Relaxed surfaces of ThPb2O4 (R-3m)

Miller indices refer to the conventional cell with roughly a = 4.0 Å, c = 29.5 Å. A slab's termination, or an adsorbate's site, needn't be the most stable one. Unless it was free, the lattice is the bulk crystal's, which may come from another functional.

A (0001) slab (8 O, 4 Pb and 2 Th atoms), relaxed in r2SCAN:
14
Lattice="3.9934 0 0 -1.9967 3.4584 0 0 0 31.411" pbc="T T F"
Pb 0 0 7.813
O 0 2.306 8.416
O 0 0 10.07
Th 0 2.306 10.842
O 1.997 1.153 11.614
O 0 2.306 13.27
Pb 1.997 1.153 13.875
Pb 0 2.306 17.536
O 1.997 1.153 18.141
O 0 2.306 19.797
Th 1.997 1.153 20.569
O 0 0 21.341
O 1.997 1.153 22.995
Pb 0 0 23.598
